Relaxed structures from a DFT study of these cases:
- the reaction O-H* + RuCp2 → O-Ru(C5H5)* + CpH (RuCp2 = bis(cyclopentadienyl)ruthenium) on wurtzite CoO(0001) with 5.7 bridging OH per nm² (a model of cobalt's native oxide)
- the reaction RuCp2 → Ru(C5H5)* + C5H5* (RuCp2 = bis(cyclopentadienyl)ruthenium) on wurtzite CoO(0001) with 5.7 bridging OH per nm² (a model of cobalt's native oxide)
- bis(cyclopentadienyl)ruthenium adsorbed on wurtzite CoO(0001) with 5.7 bridging OH per nm² (a model of cobalt's native oxide)
- the reaction RuCp2 → C10H9Ru* + H* (by C-H scission, and then H2O leaves to the gas, taking the surface's OH with it; RuCp2 = bis(cyclopentadienyl)ruthenium) on wurtzite CoO(0001) with 5.7 bridging OH per nm² (a model of cobalt's native oxide)

They can include metastable forms and reference structures, such as a clean host or a free molecule. Learned potentials proposed many of the starting structures, and made any amorphous part.

A slab (C10Co48H26O56Ru), relaxed in r2SCAN+rVV10 with the first 40 atoms held:
141
Lattice="12.7368 0 0 -6.3684 11.0304 0 0 0 30" pbc="T T F"
H 1.754 0.906 6.001
H 8.122 0.905 6.001
H 0.161 3.662 6
H 6.529 3.664 6.001
H -1.429 6.42 6.001
H 4.937 6.42 6.001
H -3.023 9.176 6.001
H 3.343 9.178 6.001
O 1.616 0.842 6.953
O 7.983 0.842 6.953
O 4.662 0.851 7.036
O 11.029 0.853 7.035
O 0.023 3.598 6.952
O 3.07 3.609 7.035
O 6.391 3.6 6.953
O 9.437 3.61 7.036
O -1.568 6.356 6.953
O 1.477 6.366 7.036
O 4.799 6.357 6.953
O 7.845 6.368 7.035
O -3.161 9.113 6.953
O -0.115 9.124 7.035
O 3.206 9.114 6.953
O 6.253 9.126 7.036
Co -0.131 1.685 7.573
Co 6.238 1.686 7.574
Co -1.722 4.443 7.574
Co 4.645 4.444 7.574
Co -3.314 7.199 7.574
Co 3.053 7.201 7.574
Co -4.906 9.958 7.574
Co 1.46 9.959 7.574
Co 3.228 1.888 7.74
Co 9.595 1.89 7.74
Co 1.635 4.645 7.739
Co 8.002 4.647 7.74
Co 0.044 7.403 7.741
Co 6.411 7.405 7.74
Co -1.55 10.16 7.74
Co 4.818 10.162 7.739
O 6.351 1.782 9.515
O -0.082 1.903 9.513
O 4.759 4.533 9.514
O -1.674 4.659 9.512
O 3.168 7.294 9.514
O -3.267 7.414 9.511
O 1.576 10.057 9.512
O -4.859 10.175 9.51
O 3.246 1.794 9.703
O 9.543 1.926 9.703
O 1.655 4.549 9.704
O 7.952 4.678 9.703
O 0.065 7.31 9.703
O 6.357 7.435 9.702
O -1.526 10.069 9.7
O 4.765 10.198 9.7
Co 7.955 0.872 10.135
Co 1.518 0.991 10.135
Co 6.363 3.627 10.14
Co -0.074 3.749 10.14
Co 4.77 6.38 10.132
Co -1.663 6.506 10.134
Co 3.177 9.143 10.128
Co -3.254 9.263 10.125
Co 4.834 0.875 10.394
Co 11.128 1.016 10.394
Co 3.242 3.629 10.395
Co 9.538 3.772 10.399
Co 1.65 6.388 10.392
Co 7.945 6.526 10.393
Co 0.059 9.149 10.39
Co 6.351 9.284 10.384
O 8.049 0.67 12.038
O 6.456 3.428 12.044
O 4.86 6.179 12.037
O -1.75 6.61 12.048
O 3.269 8.943 12.029
O -3.338 9.362 12.037
O 1.425 1.084 12.051
O -0.165 3.843 12.056
O 4.906 0.786 12.392
O 11.089 1.079 12.393
O 3.313 3.529 12.393
O 9.5 3.839 12.4
O 1.721 6.293 12.389
O 7.905 6.594 12.391
O 0.135 9.06 12.387
O 6.304 9.342 12.38
Co 3.39 7.197 12.838
Co -3.219 7.593 12.845
Co -4.819 10.33 12.829
Co 3.164 1.627 12.876
Co 6.575 1.679 12.854
Co 9.373 1.921 12.869
Co -0.033 2.068 12.861
Co 1.582 4.39 12.863
Co 4.978 4.435 12.855
Co 7.782 4.678 12.872
Co -1.623 4.841 12.857
Co -0.006 7.164 12.869
Co 6.186 7.426 12.865
Co -1.597 9.914 12.863
Co 1.801 9.954 12.853
Co 4.594 10.192 12.856
O 2.554 0.296 14.218
O 0.955 3.111 14.232
O -0.659 5.901 14.242
O -2.24 8.634 14.235
O 7.953 1.977 14.26
O 6.355 4.763 14.257
O 4.759 7.527 14.252
O 3.183 10.249 14.257
H 6.193 5.515 14.839
H -1.66 8.146 14.83
H 4.601 8.317 14.785
H -3.213 10.813 14.77
H 3.043 11.002 14.844
H 1.548 2.719 14.885
H 7.815 2.72 14.858
H -0.075 5.468 14.873
H 4.583 2.471 15.017
H 2.476 5.55 15.03
C 4.534 2.473 16.098
C 2.466 5.493 16.111
H 2.73 1.22 16.539
H 6.306 3.716 16.647
H 0.66 4.236 16.56
H 4.257 6.705 16.656
C 3.556 1.811 16.905
C 1.5 4.812 16.919
C 5.459 3.129 16.966
C 3.413 6.117 16.978
Ru 3.469 3.958 17.289
C 3.879 2.06 18.273
C 5.054 2.872 18.311
C 1.852 5.022 18.288
C 3.034 5.824 18.324
H 3.333 1.695 19.129
H 1.318 4.639 19.144
H 5.55 3.228 19.201
H 3.549 6.152 19.213

A slab (C10Co48H26O56Ru), relaxed in r2SCAN+rVV10 with the first 40 atoms held:
141
Lattice="12.7368 0 0 -6.3684 11.0304 0 0 0 30" pbc="T T F"
H 1.754 0.906 6.001
H 8.122 0.905 6.001
H 0.161 3.662 6
H 6.529 3.664 6.001
H -1.429 6.42 6.001
H 4.937 6.42 6.001
H -3.023 9.176 6.001
H 3.343 9.178 6.001
O 1.616 0.842 6.953
O 7.983 0.842 6.953
O 4.662 0.851 7.036
O 11.029 0.853 7.035
O 0.023 3.598 6.952
O 3.07 3.609 7.035
O 6.391 3.6 6.953
O 9.437 3.61 7.036
O -1.568 6.356 6.953
O 1.477 6.366 7.036
O 4.799 6.357 6.953
O 7.845 6.368 7.035
O -3.161 9.113 6.953
O -0.115 9.124 7.035
O 3.206 9.114 6.953
O 6.253 9.126 7.036
Co -0.131 1.685 7.573
Co 6.238 1.686 7.574
Co -1.722 4.443 7.574
Co 4.645 4.444 7.574
Co -3.314 7.199 7.574
Co 3.053 7.201 7.574
Co -4.906 9.958 7.574
Co 1.46 9.959 7.574
Co 3.228 1.888 7.74
Co 9.595 1.89 7.74
Co 1.635 4.645 7.739
Co 8.002 4.647 7.74
Co 0.044 7.403 7.741
Co 6.411 7.405 7.74
Co -1.55 10.16 7.74
Co 4.818 10.162 7.739
O 6.358 1.779 9.513
O -0.081 1.902 9.512
O 4.762 4.538 9.514
O -1.677 4.655 9.514
O 3.165 7.291 9.514
O -3.269 7.411 9.512
O 1.576 10.048 9.515
O -4.861 10.175 9.512
O 3.248 1.795 9.703
O 9.544 1.919 9.702
O 1.657 4.553 9.703
O 7.952 4.679 9.703
O 0.062 7.3 9.703
O 6.359 7.435 9.703
O -1.523 10.064 9.701
O 4.769 10.197 9.701
Co 7.959 0.864 10.137
Co 1.52 0.992 10.136
Co 6.365 3.625 10.133
Co -0.071 3.749 10.133
Co 4.77 6.384 10.137
Co -1.668 6.502 10.136
Co 3.183 9.139 10.13
Co -3.255 9.262 10.12
Co 4.837 0.874 10.384
Co 11.131 1.012 10.392
Co 3.244 3.633 10.391
Co 9.534 3.764 10.394
Co 1.65 6.387 10.398
Co 7.943 6.525 10.399
Co 0.06 9.137 10.393
Co 6.351 9.283 10.394
O 8.045 0.66 12.04
O 6.455 3.425 12.036
O -0.153 3.851 12.049
O 4.864 6.181 12.04
O 3.282 8.941 12.03
O -3.343 9.359 12.031
O 1.436 1.093 12.052
O -1.763 6.597 12.053
O 4.91 0.784 12.381
O 11.091 1.078 12.391
O 3.318 3.539 12.39
O 9.492 3.823 12.392
O 1.718 6.296 12.397
O 7.903 6.593 12.399
O 0.138 9.044 12.39
O 6.324 9.346 12.393
Co 6.577 1.68 12.848
Co -0.034 2.076 12.846
Co -1.634 4.818 12.844
Co 3.39 7.196 12.847
Co -1.593 9.912 12.837
Co -4.799 10.346 12.844
Co 3.182 1.641 12.867
Co 9.371 1.905 12.877
Co 1.589 4.395 12.873
Co 4.986 4.436 12.853
Co 7.78 4.673 12.867
Co -0.025 7.141 12.873
Co 6.185 7.431 12.873
Co -3.22 7.591 12.854
Co 1.809 9.946 12.855
Co 4.611 10.192 12.863
O 2.558 0.348 14.237
O 0.95 3.102 14.242
O -0.65 5.84 14.236
O -2.25 8.665 14.207
O 3.202 10.246 14.249
O 7.943 1.991 14.259
O 6.362 4.744 14.262
O 4.758 7.502 14.263
H 1.527 2.6 14.829
H 7.803 2.755 14.83
H -0.065 5.351 14.826
H 6.224 5.505 14.837
H 4.605 8.27 14.826
H -3.2 10.877 14.79
H -1.708 8.329 14.934
H 3.051 10.959 14.88
H 0.788 8.211 15.055
H -0.363 10.669 15.19
C 0.812 8.886 15.9
C 0.202 10.178 15.972
H -2.252 6.695 16.394
H -3.438 9.113 16.582
C 1.479 8.64 17.136
C -2.204 7.366 17.241
C -2.828 8.649 17.343
C 0.49 10.728 17.258
H 2.042 7.753 17.386
Ru -0.657 8.885 17.503
H 6.543 0.665 17.615
C 1.278 9.777 17.977
C -1.499 7.123 18.46
C -2.506 9.198 18.621
H -0.929 6.238 18.697
H 1.658 9.898 18.98
H -2.83 10.155 18.999
C -1.687 8.254 19.313
H -1.282 8.374 20.306

A slab (C10Co48H26O56Ru), relaxed in r2SCAN+rVV10 with the first 40 atoms held:
141
Lattice="12.7368 0 0 -6.3684 11.0304 0 0 0 30" pbc="T T F"
H 1.754 0.906 6.001
H 8.122 0.905 6.001
H 0.161 3.662 6
H 6.529 3.664 6.001
H -1.429 6.42 6.001
H 4.937 6.42 6.001
H -3.023 9.176 6.001
H 3.343 9.178 6.001
O 1.616 0.842 6.953
O 7.983 0.842 6.953
O 4.662 0.851 7.036
O 11.029 0.853 7.035
O 0.023 3.598 6.952
O 3.07 3.609 7.035
O 6.391 3.6 6.953
O 9.437 3.61 7.036
O -1.568 6.356 6.953
O 1.477 6.366 7.036
O 4.799 6.357 6.953
O 7.845 6.368 7.035
O -3.161 9.113 6.953
O -0.115 9.124 7.035
O 3.206 9.114 6.953
O 6.253 9.126 7.036
Co -0.131 1.685 7.573
Co 6.238 1.686 7.574
Co -1.722 4.443 7.574
Co 4.645 4.444 7.574
Co -3.314 7.199 7.574
Co 3.053 7.201 7.574
Co -4.906 9.958 7.574
Co 1.46 9.959 7.574
Co 3.228 1.888 7.74
Co 9.595 1.89 7.74
Co 1.635 4.645 7.739
Co 8.002 4.647 7.74
Co 0.044 7.403 7.741
Co 6.411 7.405 7.74
Co -1.55 10.16 7.74
Co 4.818 10.162 7.739
O 6.349 1.778 9.514
O -0.078 1.904 9.511
O 4.756 4.537 9.513
O -1.675 4.661 9.512
O 3.169 7.296 9.511
O -3.268 7.416 9.514
O 1.578 10.051 9.512
O -4.858 10.174 9.513
O 3.248 1.793 9.704
O 9.545 1.924 9.701
O 1.652 4.551 9.702
O 7.946 4.677 9.703
O 0.066 7.31 9.703
O 6.362 7.438 9.703
O -1.529 10.067 9.705
O 4.768 10.194 9.701
Co 7.955 0.869 10.125
Co 1.521 0.991 10.135
Co 6.358 3.624 10.134
Co -0.074 3.751 10.14
Co 4.772 6.386 10.128
Co -1.663 6.508 10.133
Co 3.18 9.142 10.135
Co -3.257 9.263 10.139
Co 4.834 0.873 10.399
Co 11.132 1.012 10.387
Co 3.238 3.631 10.392
Co 9.536 3.772 10.393
Co 1.652 6.389 10.39
Co 7.945 6.525 10.395
Co 0.059 9.149 10.392
Co 6.354 9.286 10.394
O 8.041 0.669 12.025
O 6.437 3.415 12.037
O 4.868 6.186 12.03
O -1.741 6.622 12.046
O 3.273 8.94 12.039
O 1.435 1.092 12.051
O -0.165 3.852 12.055
O -3.341 9.366 12.055
O 4.91 0.779 12.398
O 11.092 1.072 12.386
O 3.3 3.536 12.389
O 9.492 3.843 12.392
O 1.733 6.293 12.386
O 7.906 6.584 12.393
O 0.134 9.063 12.389
O 6.314 9.345 12.394
Co 9.376 1.919 12.839
Co -0.036 2.075 12.844
Co 4.964 4.438 12.84
Co 3.397 7.193 12.849
Co -3.219 7.587 12.847
Co 1.805 9.96 12.849
Co -4.813 10.347 12.848
Co 3.178 1.637 12.87
Co 6.58 1.679 12.866
Co 1.574 4.4 12.885
Co 7.76 4.66 12.86
Co -1.627 4.848 12.852
Co 0.011 7.164 12.863
Co 6.193 7.426 12.87
Co -1.597 9.908 12.879
Co 4.599 10.187 12.866
O 2.538 0.352 14.242
O 7.986 1.947 14.243
O 0.946 3.095 14.242
O 6.327 4.755 14.245
O -0.622 5.892 14.223
O -2.237 8.614 14.243
O 4.769 7.503 14.26
O 3.18 10.27 14.26
H 9.408 0.026 14.8
H 1.53 2.596 14.823
H 6.19 5.516 14.821
H -1.656 8.106 14.821
H 4.628 8.266 14.831
H -3.249 10.892 14.834
H 7.957 2.626 14.932
H -0.094 5.416 14.874
H 8.995 5.02 14.985
H 10.554 2.8 15.172
C 9.621 4.741 15.823
C 10.436 3.57 15.924
H 6.246 3.128 16.4
H 7.786 0.942 16.755
C -2.963 5.494 17.025
C -1.646 3.599 17.192
H -3.443 6.434 17.247
C 6.848 2.906 17.27
C 7.67 1.751 17.46
Ru 8.926 3.541 17.493
H -0.956 2.857 17.563
C -2.057 4.786 17.872
C 6.972 3.728 18.432
H 6.471 4.669 18.597
C 8.301 1.861 18.736
H -1.736 5.096 18.855
H 8.98 1.144 19.171
C 7.868 3.082 19.338
H 8.164 3.451 20.308

A slab (C10Co48H26O56Ru), relaxed in r2SCAN+rVV10 with the first 40 atoms held:
141
Lattice="12.7368 0 0 -6.3684 11.0304 0 0 0 30" pbc="T T F"
H 1.754 0.906 6.001
H 8.122 0.905 6.001
H 0.161 3.662 6
H 6.529 3.664 6.001
H -1.429 6.42 6.001
H 4.937 6.42 6.001
H -3.023 9.176 6.001
H 3.343 9.178 6.001
O 1.616 0.842 6.953
O 7.983 0.842 6.953
O 4.662 0.851 7.036
O 11.029 0.853 7.035
O 0.023 3.598 6.952
O 3.07 3.609 7.035
O 6.391 3.6 6.953
O 9.437 3.61 7.036
O -1.568 6.356 6.953
O 1.477 6.366 7.036
O 4.799 6.357 6.953
O 7.845 6.368 7.035
O -3.161 9.113 6.953
O -0.115 9.124 7.035
O 3.206 9.114 6.953
O 6.253 9.126 7.036
Co -0.131 1.685 7.573
Co 6.238 1.686 7.574
Co -1.722 4.443 7.574
Co 4.645 4.444 7.574
Co -3.314 7.199 7.574
Co 3.053 7.201 7.574
Co -4.906 9.958 7.574
Co 1.46 9.959 7.574
Co 3.228 1.888 7.74
Co 9.595 1.89 7.74
Co 1.635 4.645 7.739
Co 8.002 4.647 7.74
Co 0.044 7.403 7.741
Co 6.411 7.405 7.74
Co -1.55 10.16 7.74
Co 4.818 10.162 7.739
O 6.352 1.779 9.514
O -0.078 1.9 9.51
O 4.763 4.538 9.513
O -1.675 4.659 9.512
O 3.169 7.296 9.511
O -3.27 7.417 9.513
O 1.573 10.054 9.511
O -4.855 10.174 9.513
O 3.254 1.792 9.703
O 9.547 1.923 9.701
O 1.662 4.548 9.7
O 7.951 4.681 9.703
O 0.06 7.31 9.703
O 6.358 7.438 9.701
O -1.529 10.066 9.703
O 4.773 10.198 9.699
Co 7.957 0.871 10.133
Co 1.523 0.991 10.136
Co 6.364 3.625 10.138
Co -0.069 3.749 10.127
Co 4.771 6.384 10.135
Co -1.668 6.507 10.137
Co 3.181 9.147 10.12
Co -3.255 9.263 10.141
Co 4.838 0.872 10.399
Co 11.133 1.014 10.393
Co 3.248 3.629 10.394
Co 9.536 3.77 10.393
Co 1.649 6.389 10.382
Co 7.942 6.529 10.397
Co 0.059 9.147 10.393
Co 6.355 9.285 10.396
O 8.052 0.666 12.034
O 6.446 3.422 12.042
O -0.152 3.851 12.042
O 4.853 6.181 12.038
O 3.272 8.95 12.021
O 1.44 1.1 12.052
O -1.756 6.61 12.054
O -3.339 9.367 12.058
O 4.918 0.78 12.399
O 11.099 1.076 12.392
O 3.324 3.537 12.392
O 9.497 3.831 12.395
O 1.717 6.293 12.378
O 7.896 6.595 12.398
O 0.136 9.053 12.391
O 6.318 9.347 12.393
Co -0.031 2.081 12.85
Co -1.624 4.83 12.834
Co 3.374 7.203 12.831
Co 1.804 9.952 12.849
Co -4.812 10.353 12.846
Co 3.188 1.637 12.872
Co 6.589 1.681 12.861
Co 9.383 1.91 12.866
Co 1.595 4.394 12.856
Co 4.984 4.446 12.865
Co 7.776 4.674 12.856
Co -0.008 7.154 12.866
Co 6.171 7.426 12.875
Co -3.227 7.589 12.854
Co -1.593 9.91 12.876
Co 4.602 10.188 12.862
O 2.537 0.358 14.238
O 0.946 3.128 14.239
O -0.622 5.848 14.232
O 4.724 7.549 14.238
O -2.223 8.614 14.239
O 7.977 1.952 14.263
O 6.372 4.742 14.253
O 3.184 10.247 14.256
H 1.518 2.641 14.841
H -0.022 5.321 14.773
H -1.663 8.109 14.839
H 4.571 8.34 14.772
H 3.047 11.004 14.837
H 7.887 2.692 14.875
H 6.328 5.466 14.891
H -3.268 10.907 14.853
H 9.235 4.866 15.016
H 7.672 8.256 15.007
C 9.201 4.892 16.097
C 7.641 8.21 16.088
H 5.654 7.267 16.51
H 7.218 3.96 16.585
H -1.584 5.845 16.602
H -3.138 9.121 16.657
C 8.142 4.402 16.926
C -2.509 5.409 16.943
C 6.574 7.688 16.885
C -4.072 8.679 16.965
Ru 8.389 6.538 17.276
C 8.521 4.614 18.287
C -2.93 5.237 18.297
C 6.942 7.836 18.257
C -4.505 8.449 18.306
H 6.348 7.539 19.107
H 7.937 4.349 19.154
H -2.374 5.527 19.175
H -3.954 8.695 19.201

A slab (C10Co48H26O56Ru), relaxed in r2SCAN+rVV10 with the first 40 atoms held:
141
Lattice="12.7368 0 0 -6.3684 11.0304 0 0 0 30" pbc="T T F"
H 1.754 0.906 6.001
H 8.122 0.905 6.001
H 0.161 3.662 6
H 6.529 3.664 6.001
H -1.429 6.42 6.001
H 4.937 6.42 6.001
H -3.023 9.176 6.001
H 3.343 9.178 6.001
O 1.616 0.842 6.953
O 7.983 0.842 6.953
O 4.662 0.851 7.036
O 11.029 0.853 7.035
O 0.023 3.598 6.952
O 3.07 3.609 7.035
O 6.391 3.6 6.953
O 9.437 3.61 7.036
O -1.568 6.356 6.953
O 1.477 6.366 7.036
O 4.799 6.357 6.953
O 7.845 6.368 7.035
O -3.161 9.113 6.953
O -0.115 9.124 7.035
O 3.206 9.114 6.953
O 6.253 9.126 7.036
Co -0.131 1.685 7.573
Co 6.238 1.686 7.574
Co -1.722 4.443 7.574
Co 4.645 4.444 7.574
Co -3.314 7.199 7.574
Co 3.053 7.201 7.574
Co -4.906 9.958 7.574
Co 1.46 9.959 7.574
Co 3.228 1.888 7.74
Co 9.595 1.89 7.74
Co 1.635 4.645 7.739
Co 8.002 4.647 7.74
Co 0.044 7.403 7.741
Co 6.411 7.405 7.74
Co -1.55 10.16 7.74
Co 4.818 10.162 7.739
O 6.354 1.777 9.513
O -0.089 1.904 9.511
O 4.763 4.537 9.513
O -1.672 4.658 9.513
O 3.168 7.296 9.513
O -3.267 7.413 9.512
O 1.57 10.05 9.516
O -4.857 10.17 9.512
O 3.252 1.794 9.702
O 9.546 1.923 9.703
O 1.655 4.553 9.702
O 7.954 4.678 9.701
O 0.066 7.31 9.704
O 6.36 7.437 9.702
O -1.529 10.067 9.703
O 4.765 10.196 9.704
Co 7.959 0.868 10.131
Co 1.518 0.993 10.117
Co 6.366 3.624 10.133
Co -0.072 3.748 10.14
Co 4.771 6.385 10.131
Co -1.663 6.506 10.133
Co 3.177 9.143 10.135
Co -3.254 9.26 10.133
Co 4.837 0.871 10.393
Co 11.128 1.013 10.402
Co 3.243 3.634 10.389
Co 9.539 3.769 10.397
Co 1.651 6.391 10.393
Co 7.945 6.526 10.392
Co 0.054 9.147 10.401
Co 6.351 9.284 10.391
O 8.062 0.666 12.033
O 1.421 1.085 12.028
O 6.465 3.421 12.035
O 4.86 6.184 12.033
O -1.749 6.606 12.049
O 3.264 8.941 12.038
O -3.343 9.353 12.048
O -0.152 3.846 12.056
O 4.917 0.78 12.391
O 11.099 1.075 12.403
O 3.316 3.545 12.388
O 9.505 3.829 12.397
O 1.72 6.3 12.392
O 7.903 6.591 12.39
O 0.116 9.062 12.401
O 6.302 9.34 12.39
Co 3.173 1.633 12.827
Co 6.588 1.675 12.846
Co 4.995 4.441 12.84
Co -1.623 4.833 12.848
Co 3.39 7.195 12.85
Co -3.221 7.583 12.849
Co -4.818 10.332 12.827
Co 9.38 1.914 12.876
Co -0.021 2.074 12.86
Co 1.588 4.403 12.873
Co 7.79 4.673 12.867
Co -0.01 7.158 12.869
Co 6.186 7.424 12.874
Co -1.62 9.919 12.905
Co 1.79 9.952 12.851
Co 4.591 10.187 12.872
O 2.537 0.355 14.169
O 6.371 4.746 14.247
O -0.643 5.87 14.243
O -2.237 8.597 14.249
O 7.956 1.966 14.264
O 0.946 3.132 14.253
O 4.76 7.498 14.264
O 3.167 10.259 14.26
H -0.056 5.368 14.819
H -1.648 8.092 14.82
H 4.618 8.26 14.836
H 3.024 11.022 14.832
H 3.036 0.049 14.934
H 1.526 2.687 14.885
H 7.796 2.711 14.856
H 3.631 3.198 14.937
H 6.23 5.482 14.854
H 5.162 0.989 15.294
C 4.125 2.901 15.852
C 4.936 1.739 16.04
H 0.714 1.052 16.078
H -4.061 10.005 16.712
C 1.238 0.924 17.013
C 4.122 3.642 17.072
H 3.607 4.576 17.243
C -4.281 10.854 17.344
Ru 3.254 1.674 17.436
C 5.433 1.763 17.378
H 6.079 1.024 17.825
C 4.93 2.938 18.016
C 1.192 1.801 18.139
H 0.631 2.72 18.201
C 2.565 0.021 18.676
H 5.125 3.24 19.033
C 2.011 1.242 19.168
H -3.144 10.39 19.217
H 2.181 1.668 20.144

A slab (C10Co48H26O56Ru), relaxed in r2SCAN+rVV10 with the first 40 atoms held:
141
Lattice="12.7368 0 0 -6.3684 11.0304 0 0 0 30" pbc="T T F"
H 1.754 0.906 6.001
H 8.122 0.905 6.001
H 0.161 3.662 6
H 6.529 3.664 6.001
H -1.429 6.42 6.001
H 4.937 6.42 6.001
H -3.023 9.176 6.001
H 3.343 9.178 6.001
O 1.616 0.842 6.953
O 7.983 0.842 6.953
O 4.662 0.851 7.036
O 11.029 0.853 7.035
O 0.023 3.598 6.952
O 3.07 3.609 7.035
O 6.391 3.6 6.953
O 9.437 3.61 7.036
O -1.568 6.356 6.953
O 1.477 6.366 7.036
O 4.799 6.357 6.953
O 7.845 6.368 7.035
O -3.161 9.113 6.953
O -0.115 9.124 7.035
O 3.206 9.114 6.953
O 6.253 9.126 7.036
Co -0.131 1.685 7.573
Co 6.238 1.686 7.574
Co -1.722 4.443 7.574
Co 4.645 4.444 7.574
Co -3.314 7.199 7.574
Co 3.053 7.201 7.574
Co -4.906 9.958 7.574
Co 1.46 9.959 7.574
Co 3.228 1.888 7.74
Co 9.595 1.89 7.74
Co 1.635 4.645 7.739
Co 8.002 4.647 7.74
Co 0.044 7.403 7.741
Co 6.411 7.405 7.74
Co -1.55 10.16 7.74
Co 4.818 10.162 7.739
O 6.341 1.784 9.514
O -0.085 1.907 9.511
O 4.748 4.54 9.516
O -1.682 4.666 9.511
O 3.163 7.299 9.514
O -3.27 7.42 9.513
O 1.565 10.061 9.514
O -4.864 10.181 9.511
O 3.24 1.8 9.704
O 9.533 1.93 9.702
O 1.654 4.559 9.701
O 7.946 4.685 9.701
O 0.056 7.313 9.704
O 6.352 7.443 9.703
O -1.533 10.072 9.703
O 4.759 10.202 9.699
Co 7.946 0.877 10.135
Co 1.515 0.996 10.141
Co 6.355 3.633 10.125
Co -0.075 3.758 10.126
Co 4.766 6.387 10.134
Co -1.671 6.51 10.142
Co 3.169 9.15 10.124
Co -3.262 9.27 10.131
Co 4.824 0.879 10.399
Co 11.122 1.022 10.387
Co 3.232 3.634 10.402
Co 9.533 3.777 10.394
Co 1.643 6.394 10.395
Co 7.939 6.533 10.392
Co 0.051 9.15 10.395
Co 6.347 9.293 10.388
O 8.032 0.667 12.037
O 6.459 3.429 12.027
O -0.161 3.856 12.037
O 4.861 6.187 12.04
O 3.262 8.952 12.026
O -3.349 9.37 12.045
O 1.423 1.095 12.056
O -1.76 6.615 12.059
O 4.89 0.793 12.399
O 11.07 1.078 12.384
O 3.308 3.538 12.397
O 9.497 3.834 12.392
O 1.718 6.295 12.391
O 7.898 6.597 12.393
O 0.123 9.054 12.393
O 6.301 9.351 12.384
Co 6.563 1.684 12.846
Co -0.055 2.076 12.837
Co 4.985 4.431 12.835
Co -1.625 4.835 12.845
Co 3.382 7.204 12.827
Co -3.23 7.6 12.849
Co -4.824 10.346 12.842
Co 3.154 1.647 12.905
Co 9.356 1.917 12.864
Co 1.577 4.396 12.896
Co 7.784 4.677 12.857
Co -0.012 7.153 12.873
Co 6.184 7.435 12.868
Co -1.607 9.92 12.864
Co 1.789 9.953 12.85
Co 4.587 10.194 12.859
O 2.537 0.318 14.24
O 0.889 3.113 14.221
O -0.64 5.862 14.243
O 4.751 7.537 14.248
O -2.242 8.634 14.241
O 7.935 1.993 14.26
O 6.375 4.718 14.259
O 3.169 10.259 14.259
H 7.791 2.769 14.814
H -0.05 5.357 14.815
H -1.656 8.14 14.825
H 4.599 8.311 14.804
H -3.244 10.835 14.807
H 3.031 11.022 14.832
H 1.442 2.718 14.904
H 6.251 5.444 14.88
H 3.856 5.639 15.123
H 4.631 3.057 15.426
C 3.358 4.88 15.714
C 3.771 3.52 15.89
C 2.205 5.101 16.534
H 1.663 6.031 16.625
C 2.87 2.901 16.814
H 2.909 1.875 17.144
C 1.905 3.88 17.215
Ru 3.893 4.554 17.794
H 5.91 6.667 17.8
H 1.084 3.718 17.896
H 6.77 4.122 18.058
C 5.473 5.909 18.433
C 5.928 4.562 18.571
C 4.337 6.08 19.283
H 3.768 6.988 19.404
C 5.073 3.899 19.504
H 5.158 2.872 19.823
C 4.09 4.838 19.945
H 3.303 4.644 20.657
